Relaxed structures from a DFT study of these cases:
- Al on Ga's site with added H near the interface of amorphous Al2O3 on amorphous InGaZnO4
- Al on Ga's site near the interface of amorphous Al2O3 on amorphous InGaZnO4

They can include metastable forms and reference structures, such as a clean host or a free molecule. Learned potentials proposed many of the starting structures, and made any amorphous part.

A periodic cell (Al53Ga19In20O158Zn20, charge +2), relaxed in r2SCAN:
270
Lattice="11 0 0 0 11 0 0 0 25.6374" pbc="T T T"
Ga 8.242 3.721 0.283
O 7.574 9.475 0.262
O 0.269 9.909 0.253
In 2.563 3.948 0.502
Zn 6.842 0.231 0.571
Zn 3.58 0.519 0.676
O 5.69 7.174 0.654
Ga 5.684 5.288 1.11
O 8.96 5.289 1.06
In 10.944 6.124 1.134
In 3.559 7.503 1.091
O 1.375 7.7 1.125
In 9.41 9.077 1.124
O 5.903 3.225 1.193
O 3.83 5.384 1.338
O 3.374 9.737 1.538
O 3.086 2.202 1.61
O 9.047 2.703 1.633
O 0.393 0.954 1.744
Zn 10.971 2.869 1.655
Zn 1.501 9.629 1.833
O 5.66 0.312 2.141
O 0.904 4.462 2.2
Ga 5.866 2.065 2.577
O 9.726 7.467 2.558
O 8.904 10.461 2.682
O 6.431 5.562 2.893
Zn 8.482 5.75 2.929
O 4.389 7.711 3.126
Ga 10.483 0.259 3.173
Ga 2.937 1.989 3.407
In 4.458 9.898 3.369
Zn 8.858 2.78 3.563
O 0.538 9.689 3.553
O 1.226 6.718 3.753
O 7.183 1.891 3.878
O 4.675 2.643 3.903
Zn 5.088 4.65 4.05
Ga 1.427 4.851 3.962
Ga 10.852 7.93 3.971
O 3.023 0.295 4.051
O 9.296 4.504 4.236
In 6.144 7.343 4.322
O 1.759 2.975 4.368
Zn 3.013 7.138 4.382
O 6.209 9.419 4.388
O 10.131 1.477 4.482
In 7.673 10.872 4.471
O 3.299 5.188 4.59
Zn 1.794 10.171 5.044
O 8.014 6.932 5.091
O 3.188 8.847 5.249
Ga 5.793 2.29 5.525
O 6.276 4.1 5.543
Zn 0.147 2.773 5.623
O 10.764 8.024 5.775
O 0.857 4.788 5.851
O 9.017 10.107 5.874
In 8.27 4.985 5.955
O 6.652 0.799 6.149
O 5.263 6.818 6.22
In 2.825 3.927 6.302
O 4.196 2.245 6.604
Zn 0.364 6.422 6.679
In 8.821 8.187 6.745
O 1.139 10.631 6.818
In 4.142 8.337 7.022
In 10.062 0.364 7.147
O 1.511 2.438 7.149
O 9.758 2.503 7.129
Zn 2.848 0.871 7.33
O 9.493 6.181 7.393
Zn 5.702 5.451 7.573
O 1.962 7.468 7.582
O 7.441 4.425 7.827
O 4.229 10.365 7.775
O 4.004 4.558 7.945
Ga 1.112 9.101 7.897
O 7.125 8.719 7.977
In 6.404 10.772 7.962
O 8.424 0.325 8.524
In 8.082 2.512 8.548
Ga 4.498 2.838 8.485
O 10.365 8.889 8.461
O 6.067 1.856 8.696
In 0.269 3.042 8.749
Zn 8.591 5.473 9.034
O 4.341 8.003 9.132
O 10.926 0.961 9.251
O 3.25 1.647 9.28
Zn 2.549 6.968 9.381
O 2.06 9.712 9.411
O 6.23 5.975 9.622
O 9.479 3.76 9.687
Ga 3.927 9.753 9.695
In 6.549 8.028 9.874
Zn 1.649 0.482 9.957
O 1.602 3.911 10.061
Ga 10.313 7.951 10.06
O 5.749 10.185 10.133
O 8.745 6.961 10.273
O 4.778 3.456 10.439
O 0.788 6.914 10.395
In 9.363 0.2 10.472
Zn 5.957 1.677 10.66
O 7.91 1.713 10.715
Ga 2.959 2.843 10.909
Ga 5.148 5.201 10.878
O 3.466 6.209 10.9
O 9.76 9.329 11.264
O 2.035 1.364 11.575
In 1.412 5.313 11.686
O 3.546 9.372 11.723
In 9.124 3.027 11.762
Zn 8.938 5.966 11.984
Ga 4.181 7.511 12.072
O 5.985 8.271 12.123
O 5.069 1.165 12.219
O 7.729 4.511 12.262
Zn 5.481 10.229 12.285
O 10.114 1.174 12.357
O 2.889 3.958 12.404
O 10.446 4.597 12.374
O 5.383 5.966 12.632
Ga 0.897 1.298 12.957
Ga 9.724 8.78 13.036
O 8.398 7.422 13.213
O 0.541 8.263 13.231
Ga 2.298 9.265 13.201
Al 6.59 7.137 13.536
O 3.051 7.484 13.492
Ga 5.967 1.717 13.739
Zn 4.135 4.539 13.663
O 7.877 2.259 13.798
O 1.197 5.499 13.907
O 6.417 10.745 13.933
O 1.4 10.787 13.855
O 5.746 3.564 13.996
Al 7.487 4.071 13.972
O 0.701 2.667 14.128
Al 10.931 4.277 14.16
Al 0.841 7.09 14.528
O 9.456 9.881 14.464
In 9.171 0.937 14.753
O 9.229 4.381 14.818
O 7.135 5.715 14.813
O 3.115 9.377 15.007
O 5.626 7.611 15.099
O 3.964 5.739 15.283
O 10.262 7.176 15.33
Al 3.612 7.633 15.298
O 5.24 1.451 15.511
Al 1.878 10.464 15.627
O 2.914 3.452 15.697
Al 8.731 6.283 15.67
Al 6.149 10.947 15.667
Al 2.276 5.148 15.94
Al 5.608 5.804 15.923
O 1.938 6.992 15.866
Al 9.798 8.864 15.913
Al 1.207 2.575 15.955
O 0.474 4.305 16.058
O 2.044 1.065 16.231
O 10.325 1.988 16.202
O 8.223 8.042 16.226
O 7.807 0.243 16.261
O 0.381 9.648 16.314
Al 4.453 2.808 16.369
Al 9.63 3.627 16.654
O 5.606 4.167 16.734
O 5.511 9.705 16.697
Al 6.568 8.225 16.844
O 8.747 5.211 17.122
O 7.927 2.852 17.173
O 3.921 7.715 17.233
O 6.46 6.434 17.391
Al 7.141 4.382 17.607
O 2.66 10.214 17.591
O 2.402 5.238 17.742
Al 7.817 1.195 17.754
Al 4.148 9.359 17.773
O 4.119 2.043 17.918
O 1.36 2.616 18
Al 0.888 9.612 18.045
Al 2.498 1.111 18.091
Al 2.644 6.916 18.205
O 10.155 3.536 18.463
O 1.296 7.983 18.543
O 6.367 0.592 18.578
Al 1.077 4.351 18.577
O 6.776 8.583 18.634
O 10.123 9.127 18.571
O 9.258 0.88 18.735
O 0.798 0.245 18.806
Al 10.8 1.862 18.761
O 0.011 5.766 18.854
Al 7.137 6.859 19.109
Al 9.346 5.07 19.234
Al 10.616 7.471 19.249
O 7.401 4.765 19.314
Al 5.006 1.579 19.426
O 8.871 6.858 19.373
O 4.501 9.385 19.559
Al 9.422 10.351 19.638
Al 6.327 10.02 19.735
O 3.395 6.767 19.837
O 3.219 0.922 19.852
O 1.823 4.263 20.277
O 5.891 6.438 20.315
O 5.908 2.848 20.412
O 0.397 1.945 20.48
O 7.926 10.266 20.481
Al 0.953 0.21 20.71
Al 4.77 7.8 20.674
O 5.479 0.404 20.822
Al 6.093 4.67 20.765
O 2.038 9.759 20.821
O 9.723 4.703 20.944
Al 3.715 10.524 20.894
Al 2.904 5.508 20.961
O 0.061 7.476 20.983
O 10.403 10.397 21.064
O 6.138 8.829 21.386
Al 1.294 3.038 21.466
O 4.313 4.626 21.604
Al 6.53 1.694 21.778
Al -0.001 5.771 21.823
Al 1.636 8.2 21.761
O 3.574 8.2 21.987
O 1.771 6.303 22.075
Al 7.539 9.64 22.09
O 8.212 2.352 22.215
O 7.136 4.886 22.276
Al 8.798 4.188 22.379
O 0.985 0.466 22.521
O 2.674 2.476 22.487
O 0.443 4.018 22.63
O 3.821 10.922 22.716
Al 4.106 3.427 22.908
Al 10.567 10.255 22.858
O 6.925 0.122 22.958
O 9.005 9.088 22.952
O 5.584 2.472 23.09
O 9.742 5.965 23.084
Al 2.449 0.867 23.303
O 0.718 8.856 23.259
O 4.986 6.42 23.627
Al 4.116 7.9 23.625
Al 6.554 5.766 23.711
Al 5.301 10.814 23.688
Al 8.675 1.716 23.829
Al 9.241 7.49 23.762
O 9.968 0.525 24.163
O 9.284 3.538 24.164
O 7.548 7.172 24.197
O 5.348 9.117 24.233
Al 0.073 3.919 24.322
O 4.039 3.51 24.681
O 2.796 8.034 24.748
O 2.14 0.542 24.968
Al 5.688 2.672 24.991
Al 1.02 8.398 25.008
O 5.155 0.84 25.132
O 6.665 4.598 25.08
O 7.485 1.951 25.152
O 0.984 5.128 25.205
O 10.23 7.676 25.236
Al 6.546 8.232 25.214
O 0.527 2.563 25.348
Al 0.433 0.734 25.509

A periodic cell (Al53Ga19In20O158Zn20), relaxed in HSE06:
270
Lattice="11 0 0 0 11 0 0 0 25.6374" pbc="T T T"
O 7.578 9.463 0.214
O 0.263 9.904 0.226
Ga 8.304 3.752 0.301
In 2.586 3.948 0.484
Zn 6.907 0.225 0.642
O 5.7 7.194 0.638
Zn 3.543 0.543 0.66
In 9.406 9.068 1.046
Ga 5.687 5.309 1.065
O 8.981 5.324 1.079
In 10.955 6.128 1.145
In 3.577 7.516 1.056
O 1.389 7.705 1.107
O 5.839 3.22 1.167
O 3.835 5.397 1.276
O 3.057 2.206 1.631
O 9.08 2.68 1.61
Zn 10.989 2.88 1.613
O 3.34 9.804 1.572
O 0.388 0.95 1.722
Zn 1.461 9.636 1.818
O 0.92 4.466 2.182
O 5.809 0.282 2.311
O 9.66 7.526 2.517
O 8.812 10.552 2.486
Ga 5.815 2.101 2.562
O 6.377 5.562 2.855
Zn 8.442 5.79 2.935
Ga 10.376 0.281 3.087
O 4.291 7.696 3.067
Ga 2.849 2.012 3.43
Zn 8.855 2.848 3.52
O 0.417 9.712 3.49
In 4.276 9.872 3.452
O 1.072 6.705 3.703
O 7.166 2.038 3.813
O 4.606 2.654 3.878
Ga 10.753 7.963 3.947
Zn 5 4.664 3.981
Ga 1.356 4.861 3.966
O 2.907 0.335 4.115
In 7.388 10.899 4.132
O 9.296 4.54 4.268
Zn 2.888 7.106 4.268
In 6.011 7.322 4.285
O 1.647 2.995 4.366
O 6.033 9.379 4.393
O 10.118 1.443 4.488
O 3.215 5.168 4.566
O 7.888 6.892 5.008
Zn 1.618 10.169 5.034
O 2.977 8.82 5.131
Ga 5.699 2.39 5.507
O 6.169 4.193 5.53
O 8.749 10.066 5.51
Zn 0.13 2.948 5.678
O 10.621 8.097 5.74
O 6.572 0.865 5.94
O 0.857 4.901 5.886
In 8.239 4.999 5.96
O 5.053 6.831 6.122
In 2.788 4.022 6.375
In 9.772 0.53 6.5
O 4.136 2.308 6.59
In 8.65 8.22 6.565
Zn 0.273 6.531 6.724
O 0.826 10.726 6.729
In 3.867 8.287 6.939
O 9.733 2.59 7.045
Zn 2.741 0.928 7.129
O 1.492 2.526 7.195
O 4.16 10.381 7.31
Zn 5.627 5.385 7.382
O 9.382 6.302 7.376
O 1.726 7.688 7.616
In 6.373 10.81 7.673
O 7.427 4.423 7.791
O 7.053 8.803 7.795
Ga 0.817 9.303 7.93
O 3.987 4.482 8.004
O 8.439 0.413 8.163
In 8.085 2.55 8.519
Ga 4.415 2.707 8.566
O 6.08 1.87 8.667
O 10.133 9.059 8.665
In 0.24 3.014 8.819
Zn 8.544 5.51 9.026
O 4.199 8.312 9.033
O 3.343 1.152 9.124
Ga 3.892 10.205 9.205
O 5.911 6.101 9.278
O 1.979 9.76 9.356
O 10.972 1.085 9.552
O 9.435 3.791 9.641
Zn 2.242 7.586 9.584
In 6.298 8.125 9.63
O 5.715 10.347 9.801
O 1.656 3.902 10.02
In 9.37 10.927 10.006
Zn 1.674 0.503 10.15
O 8.308 7.065 10.241
Ga 9.975 7.909 10.164
O 4.506 3.433 10.377
Ga 4.692 5.291 10.374
O 0.471 6.922 10.404
Zn 6.144 1.21 10.565
O 8.09 1.504 10.597
O 3.209 6.424 10.771
Ga 2.855 3.028 11.191
O 9.719 9.368 11.329
In 1.182 5.328 11.615
O 2.176 1.42 11.72
In 9.186 2.853 11.747
O 3.377 9.36 11.86
O 5.428 5.927 12.032
Zn 7.528 6.3 12.019
Ga 4.206 7.511 12.004
O 5.872 8.464 12.065
O 5.264 1.193 12.251
O 10.941 3.694 12.27
O 8.121 4.54 12.409
O 2.833 4.261 12.521
Zn 4.987 10.315 12.459
O 10.128 1.093 12.794
Ga 0.948 1.273 13.07
Ga 9.749 8.935 13.135
O 8.216 7.817 13.261
Ga 2.265 9.114 13.338
Zn 4.347 4.89 13.444
O 0.517 8.284 13.432
O 3.224 7.351 13.523
Ga 5.942 2.039 13.695
O 0.591 5.616 13.656
O 7.792 2.188 13.774
Al 6.638 8.453 13.758
O 1.54 10.757 13.929
O 5.877 3.84 14.023
Al 0.063 3.999 14.056
Al 7.761 4.059 14.066
O 6.284 10.138 14.101
O 1.018 2.541 14.347
O 9.505 9.951 14.623
Al 0.651 6.988 14.659
In 9.312 1.075 14.797
O 9.45 3.807 14.85
O 7.486 5.574 15.046
O 3.12 9.237 15.108
O 5.782 7.622 15.173
O 4.139 5.714 15.349
Al 3.64 7.513 15.329
O 5.325 1.447 15.374
O 10.205 7.241 15.615
Al 1.962 10.444 15.668
Al 6.199 10.928 15.67
O 3.088 3.416 15.845
Al 5.843 5.7 15.813
O 1.977 6.779 15.76
Al 1.419 2.534 16.095
O 0.68 4.274 16.12
Al 2.46 5.058 16.1
Al 8.641 6.503 16.067
Al 9.847 8.979 16.075
O 7.829 0.332 16.224
O 2.256 1.009 16.319
Al 4.611 2.766 16.415
O 8.207 8.257 16.388
O 0.486 9.663 16.385
O 10.542 1.88 16.469
Al 9.838 3.583 16.669
O 5.759 4.109 16.77
O 5.539 9.755 16.795
Al 6.521 8.226 16.917
O 8.088 2.815 17.247
O 8.938 5.15 17.201
O 6.663 6.402 17.348
O 3.969 7.671 17.288
Al 7.293 4.327 17.615
O 2.74 10.17 17.698
Al 7.906 1.161 17.778
Al 4.201 9.315 17.845
O 4.308 1.942 17.93
O 2.531 5.221 17.868
Al 2.645 1.063 18.148
O 1.548 2.586 18.069
Al 0.997 9.588 18.093
Al 2.741 6.886 18.333
O 10.328 3.521 18.502
O 6.494 0.541 18.649
Al 10.895 1.797 18.637
Al 1.151 4.316 18.628
O 1.384 7.955 18.576
O 10.199 9.1 18.563
O 6.727 8.497 18.709
O 0.876 0.212 18.834
O 9.332 0.818 18.753
O 0.119 5.758 18.891
Al 7.205 6.79 19.138
Al 9.46 5.058 19.206
O 7.462 4.754 19.323
O 8.942 6.842 19.325
Al 10.697 7.446 19.276
Al 5.126 1.516 19.47
O 4.551 9.355 19.631
Al 9.486 10.309 19.65
Al 6.382 9.971 19.786
O 3.348 0.894 19.884
O 3.472 6.747 19.942
O 1.874 4.256 20.34
O 0.452 1.922 20.446
O 5.957 6.396 20.35
O 5.991 2.811 20.452
O 7.997 10.17 20.497
Al 0.97 0.208 20.719
Al 4.851 7.772 20.734
Al 6.158 4.632 20.783
O 2.064 9.768 20.849
O 5.575 0.361 20.878
O 9.768 4.716 20.936
Al 3.755 10.477 20.938
Al 2.952 5.483 21.049
O 0.105 7.483 21.003
O 10.441 10.38 21.083
O 6.201 8.793 21.45
Al 1.3 3.011 21.467
O 4.376 4.577 21.633
Al 6.601 1.671 21.81
Al 0.058 5.786 21.799
Al 1.662 8.178 21.765
O 3.615 8.251 21.998
O 1.827 6.289 22.143
Al 7.594 9.624 22.124
O 8.264 2.35 22.244
O 7.188 4.858 22.3
Al 8.875 4.206 22.385
O 0.994 0.473 22.531
O 2.688 2.461 22.497
O 0.436 3.983 22.628
O 3.863 10.941 22.746
Al 4.144 3.367 22.906
Al 10.605 10.243 22.866
O 6.995 0.11 22.997
O 9.057 9.077 22.98
O 5.608 2.396 23.12
O 9.787 5.942 23.078
Al 2.463 0.857 23.298
O 0.762 8.859 23.268
O 5.038 6.459 23.6
Al 4.149 7.921 23.623
Al 6.581 5.76 23.707
Al 9.283 7.464 23.749
Al 5.351 10.842 23.712
Al 8.698 1.726 23.859
O 9.988 0.529 24.172
O 9.312 3.545 24.195
O 7.586 7.163 24.182
O 5.366 9.137 24.232
Al 0.1 3.922 24.319
O 4.062 3.476 24.672
O 2.831 8.052 24.754
O 2.137 0.529 24.955
Al 5.714 2.647 25.013
Al 1.042 8.393 25.001
O 6.693 4.614 25.1
O 5.192 0.812 25.206
O 7.502 1.959 25.169
O 1 5.118 25.217
O 10.268 7.658 25.216
Al 6.556 8.218 25.177
O 0.567 2.559 25.326
Al 0.43 0.734 25.487

A periodic cell (Al53Ga19In20O158Zn20), relaxed in HSE06:
270
Lattice="11 0 0 0 11 0 0 0 25.6374" pbc="T T T"
O 7.591 9.458 0.212
O 0.279 9.894 0.206
Ga 8.319 3.739 0.299
In 2.595 3.945 0.482
O 5.712 7.18 0.635
Zn 6.943 0.224 0.668
Zn 3.565 0.546 0.679
In 9.422 9.07 1.034
Ga 5.697 5.297 1.062
O 8.99 5.312 1.076
In 3.59 7.511 1.061
O 1.402 7.703 1.115
O 5.842 3.216 1.163
In 10.963 6.124 1.16
O 3.845 5.39 1.278
O 3.064 2.21 1.635
O 9.098 2.667 1.603
Zn 0.007 2.869 1.608
O 3.349 9.805 1.578
O 0.397 0.938 1.71
Zn 1.469 9.648 1.808
O 0.925 4.458 2.178
O 5.816 0.284 2.322
O 9.654 7.53 2.502
O 8.797 10.569 2.452
Ga 5.813 2.107 2.561
O 6.382 5.558 2.846
Zn 8.44 5.801 2.925
Ga 10.362 0.287 3.066
O 4.3 7.694 3.06
Ga 2.847 2.022 3.432
Zn 8.86 2.859 3.506
O 0.402 9.719 3.465
In 4.262 9.875 3.464
O 1.057 6.704 3.678
O 7.172 2.056 3.799
O 4.603 2.666 3.87
Ga 10.748 7.971 3.927
Zn 4.991 4.678 3.965
Ga 1.345 4.865 3.959
O 2.897 0.348 4.119
In 7.37 10.912 4.109
Zn 2.877 7.103 4.233
O 9.313 4.548 4.252
In 6.014 7.327 4.273
O 1.64 3.003 4.36
O 6.019 9.387 4.405
O 10.118 1.451 4.465
O 3.205 5.175 4.548
O 7.899 6.903 4.967
Zn 1.591 10.183 5.017
O 2.946 8.825 5.078
Ga 5.691 2.417 5.499
O 6.164 4.216 5.512
O 8.743 10.081 5.472
Zn 0.119 2.963 5.655
O 10.62 8.12 5.714
O 6.563 0.887 5.915
O 0.85 4.922 5.876
In 8.247 5.018 5.935
O 5.041 6.841 6.097
In 2.776 4.047 6.365
In 9.763 0.541 6.469
In 8.65 8.236 6.529
O 4.126 2.339 6.568
Zn 0.274 6.56 6.708
O 0.809 10.748 6.71
In 3.851 8.316 6.879
O 9.726 2.601 7.015
Zn 2.728 0.956 7.085
O 1.48 2.542 7.167
O 4.105 10.418 7.245
O 9.384 6.327 7.348
Zn 5.616 5.394 7.365
O 1.715 7.727 7.589
In 6.358 10.829 7.632
O 7.041 8.817 7.733
O 7.434 4.448 7.753
Ga 0.823 9.34 7.926
O 3.968 4.503 7.995
O 8.427 0.435 8.131
In 8.075 2.571 8.471
Ga 4.398 2.733 8.546
O 6.076 1.935 8.63
O 10.129 9.103 8.636
In 0.236 3.027 8.788
O 4.177 8.345 8.95
Zn 8.528 5.532 9
O 3.314 1.196 9.099
Ga 3.88 10.248 9.147
O 5.913 6.079 9.256
O 1.98 9.796 9.362
Zn 2.297 7.626 9.546
In 6.273 8.129 9.546
O 10.97 1.115 9.56
O 9.424 3.801 9.595
O 5.688 10.436 9.673
O 1.653 3.933 9.975
In 9.363 10.945 9.963
Ga 9.984 7.926 10.11
Zn 1.673 0.536 10.159
O 8.355 7.063 10.2
O 4.504 3.427 10.379
Ga 4.713 5.289 10.384
O 0.514 6.995 10.368
Zn 6.122 1.23 10.512
O 8.09 1.52 10.585
O 3.232 6.453 10.757
Ga 2.832 3.059 11.154
O 9.752 9.388 11.295
In 1.249 5.421 11.542
O 5.984 8.366 11.623
O 2.159 1.466 11.733
In 9.152 2.943 11.66
O 3.524 9.383 11.906
Zn 7.414 6.481 11.973
Ga 4.301 7.529 11.975
O 5.404 5.89 12.062
O 10.883 3.842 12.155
O 5.439 1.008 12.27
O 8.04 4.618 12.335
Zn 5.352 10.09 12.426
O 2.792 4.287 12.487
O 10.146 1.227 12.824
Ga 0.974 1.332 13.12
Ga 9.842 8.918 13.067
O 8.314 7.781 13.307
Ga 2.387 9.176 13.338
O 0.613 8.329 13.424
Zn 4.267 4.94 13.464
O 3.345 7.37 13.539
Ga 5.946 1.953 13.7
O 0.696 5.67 13.654
O 7.812 2.307 13.874
O 5.735 3.748 13.912
Al 0.057 4.084 13.877
Al 7.513 4.108 13.91
O 1.552 10.795 13.942
O 6.412 10.01 14.196
O 1.026 2.703 14.332
Al 7.182 8.449 14.488
Al 0.734 7.047 14.649
O 9.517 9.925 14.552
In 9.281 1.031 14.763
O 9.566 4.263 14.887
O 7.387 5.528 15.014
O 3.112 9.241 15.141
O 5.784 7.586 15.341
O 5.332 1.395 15.385
O 4.15 5.699 15.392
Al 3.69 7.522 15.351
O 10.181 7.204 15.543
Al 9.033 5.851 15.624
Al 1.928 10.433 15.684
Al 6.21 10.888 15.732
O 2.005 6.777 15.788
O 3.082 3.402 15.88
Al 5.83 5.747 15.939
Al 9.794 8.936 16.029
Al 1.388 2.553 16.106
O 8.034 8.474 16.122
O 7.846 0.338 16.233
Al 2.516 5.065 16.165
O 2.193 1.009 16.322
O 10.493 1.923 16.287
Al 4.617 2.741 16.415
O 0.437 9.622 16.378
O 0.732 4.268 16.47
Al 9.848 3.526 16.77
O 5.773 4.081 16.768
O 5.544 9.742 16.878
Al 6.526 8.177 17.042
O 8.939 5.109 17.219
O 8.095 2.808 17.256
O 3.97 7.679 17.327
O 6.623 6.364 17.476
Al 7.292 4.327 17.648
O 2.698 10.162 17.69
Al 7.934 1.155 17.795
O 4.305 1.901 17.924
O 2.63 5.226 17.925
Al 4.17 9.325 17.87
O 1.517 2.508 18.142
Al 0.953 9.559 18.097
Al 2.635 1.039 18.158
Al 2.761 6.893 18.379
Al 1.151 4.314 18.502
O 10.29 3.444 18.577
O 1.375 7.936 18.584
O 10.163 9.05 18.565
O 6.522 0.538 18.664
O 9.365 0.8 18.765
Al 10.923 1.78 18.839
O 6.846 8.49 18.767
O 0.851 0.157 18.901
O 0.107 5.721 18.862
Al 7.241 6.752 19.199
Al 9.473 5.014 19.267
Al 10.7 7.399 19.293
O 7.491 4.707 19.367
O 8.965 6.789 19.415
Al 5.131 1.488 19.474
O 4.587 9.33 19.636
Al 9.504 10.28 19.671
Al 6.414 9.962 19.811
O 3.364 0.846 19.883
O 3.485 6.759 19.983
O 1.866 4.252 20.313
O 5.973 6.371 20.387
O 5.989 2.784 20.459
O 8.018 10.205 20.536
O 0.471 1.864 20.564
Al 0.997 0.136 20.778
Al 6.162 4.601 20.804
Al 4.878 7.752 20.769
O 5.586 0.337 20.888
O 2.099 9.719 20.866
O 9.809 4.663 20.98
Al 2.961 5.454 21.039
O 0.147 7.428 21.009
Al 3.785 10.44 20.963
O 10.46 10.319 21.109
Al 1.345 3.025 21.473
O 6.235 8.779 21.46
O 4.382 4.547 21.63
Al 6.609 1.646 21.817
Al 0.1 5.749 21.835
Al 1.694 8.135 21.783
O 3.654 8.259 22.022
Al 7.615 9.617 22.149
O 8.269 2.328 22.246
O 1.874 6.266 22.168
O 7.198 4.835 22.313
Al 8.876 4.178 22.404
O 2.71 2.423 22.491
O 1.026 0.38 22.583
O 0.514 3.993 22.655
O 3.891 10.926 22.765
Al 4.155 3.345 22.91
Al 10.618 10.193 22.898
O 7.011 0.099 23.019
O 9.069 9.053 23.005
O 5.623 2.381 23.126
O 9.813 5.916 23.101
Al 2.489 0.833 23.318
O 0.767 8.794 23.276
O 5.052 6.439 23.595
Al 4.171 7.905 23.642
Al 6.595 5.746 23.714
Al 5.37 10.827 23.74
Al 9.302 7.437 23.765
Al 8.704 1.7 23.861
O 9.995 0.511 24.178
O 9.331 3.524 24.186
O 7.602 7.144 24.191
O 5.386 9.12 24.246
Al 0.114 3.925 24.328
O 4.071 3.463 24.673
O 2.85 8.04 24.764
O 2.164 0.533 24.977
Al 5.727 2.636 25.017
Al 1.058 8.365 25.01
O 6.708 4.599 25.1
O 5.213 0.804 25.224
O 7.517 1.952 25.176
O 1.009 5.122 25.229
O 10.278 7.642 25.234
Al 6.578 8.205 25.187
O 0.582 2.555 25.321
Al 0.447 0.729 25.479
